Relaxed structures from a DFT study of interstitial H near the interface of amorphous Al2O3 on amorphous InGa3Zn2O8

They can include metastable forms and reference structures, such as a clean host or a free molecule. Learned potentials proposed many of the starting structures, and made any amorphous part.

A periodic cell (Al52Ga30HIn10O158Zn20, net moment 1 μB), relaxed in r2SCAN:
271
Lattice="11 0 0 0 11 0 0 0 25.3497" pbc="T T T"
Ga 8.342 3.911 0.226
O 7.859 9.373 0.197
O 0.266 9.895 0.275
In 2.486 3.897 0.449
Zn 7.568 0.326 0.719
Zn 3.575 0.667 0.69
O 5.566 7.189 0.654
Ga 9.57 9.082 0.924
Ga 5.519 5.231 0.952
Ga 3.435 7.347 0.989
O 3.664 5.47 1.139
O 8.938 5.477 1.114
O 5.772 3.192 1.199
O 1.509 7.722 1.176
In 10.98 6.185 1.254
O 8.962 2.828 1.596
O 2.974 2.278 1.674
Zn 10.906 2.845 1.716
O 3.28 10.073 1.707
O 0.338 0.965 1.771
Zn 1.422 9.703 1.904
O 8.974 10.551 2.115
O 6.263 0.348 2.172
O 0.792 4.445 2.3
O 9.859 7.793 2.321
Ga 6.031 2.093 2.613
Zn 8.285 6.403 2.735
O 6.002 5.52 2.774
O 3.933 7.808 2.768
O 7.242 8.009 3.035
Ga 10.264 0.358 3.185
Zn 8.699 3.671 3.278
Ga 5.622 7.291 3.342
Ga 3.847 9.845 3.432
Ga 2.82 2.003 3.461
In 7.287 10.017 3.47
O 0.372 9.818 3.604
O 0.944 6.71 3.825
O 4.643 2.54 3.855
O 7.276 2.459 3.925
Zn 4.783 4.578 3.9
Ga 10.7 8.057 3.963
O 2.86 0.325 4.113
Ga 1.267 4.806 4.057
O 10.005 1.895 4.249
O 8.727 5.26 4.273
Zn 2.786 7.128 4.302
O 5.418 9.743 4.374
O 1.748 2.946 4.57
O 3.106 5.213 4.648
O 8.711 10.695 4.885
O 2.961 8.894 5.032
Zn 1.608 10.32 5.129
Ga 8.319 1.538 5.198
O 5.192 7.209 5.165
Ga 5.498 2.451 5.552
O 5.914 4.264 5.602
O 10.071 8.008 5.66
Zn 10.714 2.925 5.847
O 0.528 4.721 5.805
Ga 4.636 8.844 5.963
O 6.662 1.125 6.068
In 7.834 5.01 6.186
Zn 4.833 5.847 6.417
O 8.756 2.893 6.479
In 2.456 3.882 6.512
Zn 10.778 6.333 6.619
O 4.05 2.43 6.715
In 9.163 9.6 6.693
O 0.594 10.29 6.72
O 4.572 10.443 6.978
O 7.13 9.163 7.201
O 0.972 2.484 7.417
Ga 6.353 10.817 7.375
O 9.2 5.764 7.483
O 1.333 7.051 7.557
Zn 1.549 0.631 7.708
O 3.656 5.091 7.739
O 6.35 5.991 7.653
O 4.258 8.041 7.764
Ga 0.872 8.757 7.826
O 8.856 0.288 8.051
Ga 4.454 1.921 8.428
In 8.062 2.258 8.47
O 10.134 8.947 8.56
O 6.146 1.186 8.674
Zn 2.943 6.715 8.696
Ga 3.9 9.778 8.653
In 6.225 7.823 8.76
O 3.159 0.725 8.864
Ga 5.495 4.83 8.964
O 2.091 9.464 8.957
Ga 0.408 2.747 9.191
O 7.172 4.019 9.18
Zn 8.81 5.187 9.257
O 9.698 3.267 9.511
O 5.521 9.706 9.624
O 0.28 0.88 9.69
O 4.534 3.29 9.652
O 1.647 3.959 9.838
Ga 9.621 10.921 9.753
O 4.873 6.311 9.941
O 7.82 7.29 9.996
Ga 9.536 7.934 9.986
Zn 1.925 0.014 10.323
O 10.168 6.269 10.353
Zn 6.344 0.263 10.527
O 8.248 1.032 10.544
Ga 3.125 3.351 10.814
O 2.288 6.918 10.766
O 9.772 9.501 11.063
In 0.808 5.408 11.202
O 3.004 9.827 11.356
O 2.526 1.74 11.503
In 9.174 2.661 11.585
Zn 7.731 6.318 11.735
Ga 4.275 6.441 11.703
O 5.383 1.041 12.049
Ga 2.177 8.364 11.991
O 0.001 3.563 12.066
O 3.532 4.675 12.055
O 8.214 4.496 12.154
O 5.975 6.92 12.403
Zn 3.734 0.188 12.5
O 10.381 1.013 12.704
Ga 1.154 1.528 12.742
Ga 9.789 9.15 12.914
O 8.435 7.885 13.033
O 3.463 7.528 13.07
O 0.585 8.392 13.084
O 0.684 5.67 13.324
Ga 6.244 1.845 13.412
O 2.034 0.059 13.53
Ga 6.647 8.234 13.532
O 8.101 2.072 13.631
O 6.05 3.649 13.708
Al 0.157 4.076 13.821
Al 7.853 4.119 13.833
Zn 4.187 4.173 13.753
O 6.435 10.026 13.813
O 1.327 2.758 14.046
Al 0.715 7.079 14.317
Ga 9.63 1.097 14.405
O 9.545 4.011 14.591
O 9.616 10.123 14.578
O 7.498 5.619 14.808
Al 3.748 7.514 14.877
O 4.208 5.707 15.036
O 5.453 1.392 15.116
O 5.777 7.621 15.144
O 3.423 9.307 15.196
Al 2.072 10.475 15.165
O 2.093 6.824 15.337
Al 6.202 10.809 15.326
O 10.34 7.272 15.38
O 3.294 3.44 15.507
H 8.437 10.576 15.534
Al 5.881 5.804 15.654
Al 1.534 2.521 15.812
Al 8.755 6.509 15.766
O 10.538 1.887 15.865
O 0.83 4.281 15.883
Al 2.538 5.134 15.861
O 7.86 0.266 15.962
O 0.732 9.644 16.045
O 2.33 0.958 16.072
O 8.304 8.252 16.142
Al 10.035 8.954 16.053
Al 4.783 2.724 16.193
Al 9.855 3.565 16.373
O 5.83 4.138 16.508
O 5.709 9.778 16.615
Al 6.632 8.225 16.786
O 8.117 2.824 16.928
O 9.022 5.157 16.93
Al 4.068 9.301 16.88
O 4.083 7.586 17.067
O 6.759 6.382 17.191
Al 7.366 4.39 17.371
Al 7.975 1.196 17.537
O 2.64 5.26 17.616
O 4.368 1.953 17.686
O 2.914 10.208 17.699
O 1.603 2.565 17.777
Al 1.198 9.622 17.795
Al 2.743 1.036 17.936
O 10.254 9.111 18.081
O 10.368 3.451 18.189
Al 2.894 6.925 18.171
O 1.457 7.945 18.243
O 6.573 0.598 18.383
O 9.43 0.797 18.437
Al 1.266 4.319 18.356
Al 10.985 1.8 18.54
O 6.931 8.524 18.519
O 0.938 0.214 18.587
O 0.193 5.712 18.576
Al 9.537 5.04 18.961
Al 7.324 6.814 18.961
Al 10.827 7.409 18.972
O 7.587 4.755 19.09
O 9.073 6.851 19.087
Al 5.189 1.534 19.24
Al 9.542 10.253 19.341
Al 6.428 9.998 19.504
O 4.724 9.336 19.58
O 3.434 0.94 19.691
O 3.511 6.769 19.793
O 6.043 2.873 20.149
O 1.941 4.239 20.086
O 6.016 6.412 20.095
O 8.063 10.165 20.237
O 0.525 1.902 20.251
Al 1.063 0.156 20.48
Al 6.202 4.666 20.54
Al 4.948 7.817 20.592
O 2.156 9.732 20.583
O 5.73 0.423 20.653
O 9.867 4.688 20.679
O 0.262 7.471 20.686
Al 3.837 10.452 20.684
O 10.528 10.308 20.767
Al 3.008 5.473 20.854
Al 1.367 3.019 21.263
O 4.434 4.561 21.384
O 6.342 8.69 21.41
Al 6.644 1.766 21.508
Al 1.796 8.149 21.542
Al 0.122 5.806 21.568
O 3.673 8.227 21.863
Al 7.704 9.609 21.89
O 8.324 2.342 21.956
O 7.255 4.867 22.027
O 1.88 6.25 21.957
Al 8.934 4.195 22.139
O 1.075 0.413 22.271
O 2.746 2.44 22.265
O 0.486 3.982 22.41
O 3.963 10.92 22.494
Al 10.699 10.184 22.598
Al 4.194 3.372 22.677
O 9.171 9.056 22.714
O 7.172 0.132 22.829
O 9.837 6.018 22.778
O 5.683 2.436 22.852
O 0.889 8.834 23.034
Al 2.542 0.818 23.06
O 5.07 6.401 23.326
Al 6.634 5.764 23.434
Al 8.539 1.413 23.479
Al 4.272 7.911 23.468
Al 5.437 10.823 23.52
Al 9.311 7.47 23.553
O 10.014 0.482 23.876
O 9.3 3.714 23.929
O 7.628 7.124 24.007
Al 0.066 3.956 24.088
O 5.48 9.138 24.067
O 4.083 3.488 24.432
O 2.952 8.027 24.62
O 2.131 0.546 24.71
Al 5.734 2.589 24.78
O 6.674 4.591 24.817
Al 1.119 8.393 24.784
O 5.143 0.859 24.906
O 7.555 1.917 24.871
O 0.947 5.168 24.992
O 10.331 7.703 24.983
O 0.54 2.589 25.096
Al 6.643 8.207 25.05
Al 0.428 0.748 25.255

A periodic cell (Al52Ga30HIn10O158Zn20, charge -1), relaxed in r2SCAN:
271
Lattice="11 0 0 0 11 0 0 0 25.3497" pbc="T T T"
Ga 8.346 3.892 0.235
O 7.846 9.352 0.236
O 0.255 9.89 0.29
In 2.492 3.889 0.434
Zn 7.529 0.303 0.711
Zn 3.573 0.667 0.672
O 5.615 7.185 0.777
Ga 9.565 9.073 0.936
Ga 5.525 5.225 0.961
Ga 3.398 7.327 1.013
O 5.766 3.177 1.211
O 3.665 5.459 1.156
O 8.927 5.45 1.177
In 10.96 6.173 1.247
O 1.485 7.715 1.202
O 8.959 2.811 1.62
O 2.965 2.277 1.678
Zn 10.906 2.849 1.702
O 3.27 10.09 1.722
O 0.332 0.966 1.768
Zn 1.417 9.709 1.903
O 8.963 10.536 2.143
O 6.259 0.336 2.195
O 0.767 4.448 2.329
O 9.851 7.781 2.336
Ga 6.031 2.084 2.623
O 5.99 5.487 2.805
Zn 8.289 6.392 2.789
O 3.899 7.806 2.783
O 7.247 7.98 3.139
Ga 10.264 0.359 3.175
Zn 8.684 3.672 3.282
Ga 5.6 7.272 3.307
Ga 3.829 9.839 3.444
Ga 2.814 1.998 3.461
In 7.275 9.999 3.489
O 0.367 9.819 3.608
O 7.274 2.446 3.942
O 4.639 2.525 3.869
Zn 4.768 4.561 3.921
O 0.943 6.7 3.878
Ga 10.706 8.056 3.965
O 2.852 0.327 4.125
Ga 1.253 4.792 4.082
O 10.006 1.856 4.283
O 8.713 5.226 4.324
Zn 2.787 7.115 4.348
O 5.398 9.74 4.389
O 1.744 2.928 4.585
O 3.094 5.186 4.677
O 8.681 10.672 4.92
O 2.932 8.901 5.043
O 5.12 7.198 5.147
Zn 1.593 10.344 5.139
Ga 8.308 1.513 5.21
Ga 5.487 2.43 5.567
O 5.906 4.241 5.631
O 10.033 7.986 5.641
O 0.518 4.684 5.832
Zn 10.707 2.888 5.881
Ga 4.603 8.833 5.974
O 6.642 1.098 6.072
In 7.816 4.967 6.238
Zn 4.807 5.845 6.417
O 8.754 2.841 6.509
In 2.443 3.849 6.539
Zn 10.758 6.323 6.605
O 4.05 2.422 6.74
In 9.153 9.575 6.705
O 0.556 10.28 6.703
O 4.534 10.428 6.984
O 7.114 9.158 7.194
O 1.374 7.04 7.449
Ga 6.31 10.793 7.383
O 0.97 2.446 7.453
O 9.211 5.709 7.5
O 6.323 6.006 7.645
O 3.646 5.081 7.746
Zn 1.496 0.562 7.81
O 4.226 8.033 7.796
Ga 0.881 8.723 7.778
O 8.906 0.248 8.09
Ga 4.462 1.92 8.458
In 8.079 2.21 8.511
O 10.141 8.81 8.466
O 6.155 1.176 8.666
Zn 2.903 6.684 8.726
Ga 3.873 9.779 8.68
In 6.205 7.816 8.773
O 3.179 0.725 8.895
O 2.037 9.539 8.906
Ga 5.477 4.826 8.956
O 7.159 3.999 9.068
Ga 0.415 2.746 9.235
Zn 8.808 5.131 9.282
O 9.694 3.229 9.548
O 5.537 9.714 9.578
O 0.303 0.872 9.711
O 4.527 3.299 9.66
O 1.659 3.969 9.827
Ga 9.634 10.947 9.805
Ga 9.537 7.909 9.938
O 4.88 6.287 9.975
O 7.813 7.313 9.969
Zn 1.979 0.06 10.406
O 10.105 6.233 10.377
Zn 6.342 0.236 10.537
O 8.249 1.023 10.553
O 2.129 6.934 10.616
Ga 3.122 3.35 10.845
O 9.839 9.484 10.987
In 0.78 5.402 11.21
O 3.082 9.801 11.317
O 2.474 1.752 11.498
In 9.202 2.611 11.698
Zn 7.888 6.32 11.742
Ga 4.478 6.335 11.795
O 5.333 1.079 11.931
Ga 2.248 8.301 11.893
O 0.053 3.542 12.069
O 8.242 4.474 12.117
O 3.583 4.651 12.079
O 6.121 6.898 12.402
Zn 3.756 0.168 12.567
O 10.322 1.072 12.812
Ga 1.102 1.557 12.786
O 8.541 7.856 12.944
Ga 9.897 9.123 12.852
O 3.53 7.468 12.974
O 0.679 8.35 12.991
Ga 6.184 1.913 13.303
O 0.7 5.673 13.299
O 2 0.05 13.466
Ga 6.769 8.245 13.523
O 8.039 2.132 13.579
O 6.028 3.717 13.638
O 6.564 10.032 13.696
Zn 4.125 4.069 13.834
Al 7.864 4.115 13.817
Al 0.221 4.08 13.858
O 1.47 2.812 14.02
Al 0.751 7.089 14.29
O 9.754 10.047 14.428
Ga 9.46 0.966 14.591
O 9.582 4.043 14.56
O 5.295 1.269 14.822
O 7.544 5.642 14.771
Al 3.778 7.515 14.818
O 4.235 5.722 15.004
O 5.792 7.639 15.078
O 3.401 9.312 15.083
Al 2.038 10.481 15.111
Al 6.431 10.9 15.212
O 2.135 6.828 15.293
O 10.366 7.323 15.318
O 3.391 3.419 15.579
Al 5.915 5.818 15.612
Al 8.801 6.543 15.725
O 8.049 0.396 15.827
O 10.625 1.932 15.843
Al 1.589 2.524 15.807
O 0.882 4.314 15.828
Al 2.612 5.134 15.871
Al 9.987 9.035 15.945
O 2.331 0.934 16.04
O 0.727 9.66 16.021
O 8.305 8.271 16.065
Al 4.991 2.606 16.223
Al 9.934 3.616 16.351
O 5.884 4.2 16.463
O 5.771 9.856 16.466
H 6.401 1.9 16.681
Al 6.64 8.276 16.717
Al 4.111 9.394 16.727
O 8.32 2.955 16.927
O 9.104 5.255 16.923
O 4.115 7.678 17.026
O 6.785 6.434 17.145
Al 7.429 4.435 17.313
Al 7.847 1.302 17.38
O 2.644 5.322 17.618
O 4.314 1.945 17.711
O 1.624 2.581 17.749
O 2.962 10.205 17.674
Al 1.205 9.645 17.753
Al 2.738 1.041 17.919
Al 2.932 7 18.145
O 10.254 9.156 18.086
O 10.464 3.536 18.191
O 1.472 7.986 18.24
O 9.362 0.867 18.407
Al 1.276 4.344 18.362
O 6.604 0.553 18.456
Al 10.957 1.82 18.481
O 6.914 8.566 18.459
O 0.955 0.231 18.554
O 0.234 5.772 18.652
Al 9.561 5.095 18.931
Al 7.328 6.856 18.9
O 7.6 4.798 19.05
Al 10.825 7.485 18.961
O 9.075 6.899 19.084
Al 5.191 1.536 19.224
Al 9.495 10.32 19.306
Al 6.454 10.047 19.431
O 3.422 0.938 19.718
O 4.799 9.353 19.698
O 3.53 6.803 19.781
O 6.035 2.918 20.129
O 1.974 4.227 20.079
O 6.043 6.449 20.072
O 0.525 1.912 20.212
O 8.041 10.072 20.264
Al 1.069 0.171 20.444
Al 6.242 4.708 20.495
Al 4.976 7.821 20.647
O 2.175 9.744 20.609
O 5.736 0.474 20.709
O 9.845 4.721 20.666
O 0.243 7.546 20.691
O 10.507 10.358 20.738
Al 3.854 10.486 20.705
Al 3.01 5.491 20.818
Al 1.363 3.016 21.24
O 4.447 4.62 21.407
Al 6.626 1.843 21.483
Al 0.092 5.859 21.499
Al 1.799 8.158 21.535
O 6.325 8.557 21.647
O 1.847 6.239 21.912
O 3.659 8.165 21.905
Al 7.685 9.551 21.914
O 8.313 2.333 21.991
O 7.265 4.878 22.025
Al 8.959 4.206 22.145
O 1.071 0.429 22.254
O 2.749 2.457 22.27
O 0.438 3.938 22.393
O 3.961 10.904 22.529
Al 10.702 10.186 22.558
Al 4.194 3.403 22.671
O 9.186 9.051 22.726
O 9.859 6.04 22.765
O 7.182 0.062 22.901
O 5.69 2.471 22.863
Al 2.537 0.826 23.049
O 0.896 8.847 23.046
Al 6.646 5.755 23.445
Al 8.495 1.327 23.468
O 5.073 6.383 23.496
Al 4.272 7.9 23.503
Al 5.441 10.788 23.54
Al 9.315 7.47 23.554
O 10.013 0.471 23.879
O 9.297 3.791 23.958
Al 0.065 3.962 24.074
O 7.647 7.1 24.054
O 5.433 9.131 24.177
O 4.082 3.486 24.438
O 2.12 0.554 24.705
O 2.937 8.007 24.652
Al 5.742 2.594 24.775
O 6.678 4.571 24.837
Al 1.108 8.393 24.786
O 5.159 0.859 24.916
O 7.57 1.908 24.88
O 0.954 5.16 25
O 10.326 7.693 24.999
O 0.527 2.594 25.1
Al 6.634 8.176 25.08
Al 0.41 0.746 25.235

A periodic cell (Al52Ga30HIn10O158Zn20, net moment 1 μB), relaxed in r2SCAN:
271
Lattice="11 0 0 0 11 0 0 0 25.3497" pbc="T T T"
Ga 8.366 3.897 0.231
O 7.868 9.374 0.232
O 0.286 9.908 0.288
In 2.515 3.902 0.434
Zn 7.568 0.327 0.715
Zn 3.613 0.677 0.689
O 5.621 7.192 0.753
Ga 9.589 9.089 0.928
Ga 5.544 5.23 0.96
Ga 3.436 7.339 1.007
O 5.794 3.188 1.21
O 3.686 5.467 1.161
O 8.951 5.456 1.16
O 1.515 7.727 1.201
In 10.983 6.189 1.251
O 8.977 2.814 1.616
O 2.996 2.292 1.677
Zn 10.922 2.869 1.7
O 3.299 10.097 1.725
O 0.366 0.989 1.77
Zn 1.447 9.707 1.903
O 8.986 10.553 2.138
O 6.273 0.345 2.179
O 0.787 4.461 2.324
O 9.864 7.793 2.326
Ga 6.037 2.088 2.62
O 6.009 5.497 2.801
Zn 8.303 6.398 2.769
O 3.925 7.815 2.783
O 7.26 7.989 3.117
Ga 10.29 0.375 3.16
Zn 8.685 3.671 3.278
Ga 5.62 7.277 3.316
Ga 3.853 9.854 3.448
Ga 2.821 2.008 3.455
In 7.288 10.006 3.468
O 0.38 9.828 3.598
O 7.275 2.443 3.946
O 4.646 2.534 3.865
Zn 4.771 4.568 3.901
O 0.954 6.715 3.869
Ga 10.713 8.068 3.955
O 2.865 0.339 4.124
Ga 1.266 4.81 4.075
O 10.01 1.855 4.279
O 8.722 5.233 4.307
Zn 2.798 7.132 4.333
O 5.42 9.769 4.397
O 1.751 2.942 4.576
O 3.107 5.204 4.676
O 8.662 10.677 4.926
O 2.951 8.913 5.04
Zn 1.604 10.348 5.124
Ga 8.314 1.518 5.212
O 5.15 7.217 5.151
Ga 5.493 2.445 5.561
O 5.904 4.256 5.618
O 10.032 7.992 5.626
O 0.523 4.696 5.821
Zn 10.711 2.904 5.854
Ga 4.624 8.85 5.97
O 6.659 1.144 6.123
In 7.812 4.987 6.213
Zn 4.804 5.852 6.399
O 8.763 2.861 6.498
In 2.445 3.859 6.523
Zn 10.751 6.327 6.586
O 4.048 2.429 6.728
In 9.123 9.564 6.686
O 0.553 10.293 6.681
O 4.538 10.444 6.991
O 7.087 9.157 7.199
O 0.962 2.453 7.43
O 1.366 7.044 7.433
Ga 6.314 10.806 7.393
O 9.197 5.735 7.486
O 6.314 6.008 7.638
O 3.649 5.082 7.742
Ga 0.871 8.732 7.743
Zn 1.504 0.579 7.754
O 4.218 8.043 7.783
O 8.848 0.243 8.081
Ga 4.44 1.916 8.443
O 10.128 8.803 8.426
In 8.036 2.217 8.471
O 6.123 1.168 8.7
Zn 2.892 6.698 8.694
Ga 3.86 9.781 8.669
In 6.18 7.818 8.766
O 3.143 0.734 8.883
Ga 5.447 4.826 8.931
O 2.025 9.526 8.888
O 7.129 3.997 9.069
Ga 0.379 2.74 9.196
Zn 8.777 5.131 9.251
O 9.659 3.226 9.518
O 5.495 9.706 9.617
O 0.254 0.878 9.696
O 4.506 3.289 9.658
O 1.623 3.952 9.812
Ga 9.584 10.959 9.789
Ga 9.514 7.891 9.878
O 4.866 6.294 9.954
O 7.79 7.304 9.955
Zn 1.911 0.044 10.353
O 10.082 6.228 10.361
Zn 6.295 0.246 10.56
O 8.205 1.026 10.561
O 2.132 6.922 10.606
Ga 3.087 3.341 10.816
O 9.798 9.472 10.936
In 0.763 5.4 11.185
O 3.008 9.809 11.301
O 2.46 1.74 11.5
In 9.165 2.632 11.644
Zn 7.833 6.316 11.713
Ga 4.429 6.364 11.753
Ga 2.205 8.297 11.869
O 3.534 4.669 12.035
O 5.314 1.018 12.054
O 10.998 3.569 12.051
O 8.182 4.466 12.114
O 6.073 6.905 12.4
Zn 3.673 0.156 12.528
O 10.301 1.085 12.751
Ga 1.082 1.538 12.769
Ga 9.852 9.101 12.776
O 8.498 7.84 12.931
O 3.492 7.479 12.965
O 0.634 8.342 12.954
O 0.705 5.659 13.289
Ga 6.183 1.868 13.392
O 1.962 0.042 13.499
Ga 6.744 8.233 13.536
O 8.034 2.115 13.603
O 5.982 3.675 13.654
Al 0.164 4.08 13.828
Zn 4.096 4.123 13.765
Al 7.821 4.101 13.807
O 6.556 10.029 13.777
O 1.377 2.791 14.021
Al 0.736 7.089 14.252
O 9.688 10.063 14.328
Ga 9.465 0.985 14.505
O 9.535 4.058 14.566
O 7.484 5.605 14.774
Al 3.759 7.513 14.8
O 4.198 5.705 15.001
O 5.505 1.369 15.105
O 5.758 7.612 15.079
O 3.386 9.308 15.1
Al 2.009 10.47 15.15
O 2.107 6.843 15.278
O 10.337 7.312 15.26
Al 6.435 10.842 15.303
O 3.305 3.436 15.514
Al 5.871 5.789 15.618
Al 8.801 6.483 15.671
O 10.547 1.923 15.831
Al 1.51 2.521 15.802
O 0.836 4.309 15.842
Al 2.538 5.152 15.849
Al 9.93 9.036 15.824
O 8.036 0.449 15.89
O 2.311 0.955 16.043
O 8.256 8.183 16.018
O 0.669 9.654 16.042
Al 4.809 2.705 16.172
Al 9.862 3.595 16.361
O 5.848 4.127 16.474
O 5.757 9.806 16.522
H 8.992 10.386 16.574
Al 6.603 8.203 16.73
Al 4.087 9.357 16.75
O 8.157 2.903 16.944
O 9.051 5.212 16.909
O 4.135 7.646 17.032
O 6.719 6.368 17.181
Al 7.375 4.457 17.353
Al 8.041 1.263 17.508
O 2.657 5.304 17.597
O 4.38 1.944 17.665
O 2.93 10.197 17.653
O 1.626 2.591 17.76
Al 1.161 9.616 17.799
Al 2.745 1.025 17.918
O 10.405 3.49 18.184
Al 2.96 6.972 18.155
O 1.508 7.946 18.233
O 6.619 0.634 18.33
O 10.357 9.122 18.304
Al 1.296 4.351 18.364
O 6.947 8.555 18.448
O 9.441 0.857 18.515
O 0.989 0.247 18.59
Al 0.015 1.833 18.553
O 0.223 5.739 18.623
Al 7.35 6.854 18.93
Al 9.561 5.071 18.968
Al 10.857 7.454 18.999
O 7.609 4.784 19.081
O 9.091 6.868 19.099
Al 5.211 1.57 19.22
Al 6.472 10.076 19.378
Al 9.554 10.283 19.397
O 3.477 0.945 19.678
O 4.822 9.362 19.657
O 3.568 6.798 19.784
O 6.051 2.923 20.133
O 2 4.253 20.081
O 6.067 6.457 20.093
O 8.043 10.088 20.242
O 0.574 1.932 20.261
Al 1.083 0.18 20.496
Al 6.246 4.714 20.524
O 5.801 0.476 20.625
Al 5.006 7.839 20.645
O 2.185 9.754 20.603
O 9.883 4.701 20.692
O 0.283 7.5 20.72
Al 3.87 10.477 20.684
Al 3.045 5.508 20.84
O 10.517 10.402 20.831
Al 1.418 3.046 21.265
O 4.477 4.62 21.403
Al 6.658 1.826 21.486
Al 0.145 5.828 21.564
Al 1.821 8.163 21.555
O 6.342 8.584 21.638
O 3.686 8.21 21.892
Al 7.702 9.574 21.908
O 8.34 2.351 21.974
O 7.278 4.89 22.037
O 1.907 6.255 21.952
Al 8.957 4.213 22.152
O 1.12 0.434 22.295
O 2.797 2.463 22.267
O 0.524 3.996 22.413
O 4.015 10.934 22.494
Al 10.726 10.207 22.622
Al 4.232 3.415 22.679
O 9.194 9.066 22.737
O 9.873 6.032 22.792
O 7.198 0.107 22.862
O 5.718 2.472 22.854
Al 2.594 0.84 23.064
O 0.917 8.853 23.056
Al 8.535 1.373 23.47
Al 6.66 5.775 23.452
O 5.084 6.395 23.459
Al 4.296 7.918 23.494
Al 5.473 10.805 23.538
Al 9.33 7.479 23.56
O 10.038 0.494 23.897
O 9.328 3.756 23.945
Al 0.092 3.981 24.084
O 7.661 7.116 24.058
O 5.461 9.148 24.167
O 4.114 3.502 24.439
O 2.965 8.021 24.647
O 2.168 0.568 24.717
Al 5.767 2.604 24.776
O 6.701 4.583 24.833
Al 1.138 8.399 24.794
O 5.178 0.874 24.907
O 7.589 1.924 24.876
O 0.974 5.182 25.007
O 10.348 7.711 24.999
O 0.569 2.612 25.099
Al 6.655 8.197 25.084
Al 0.458 0.765 25.247
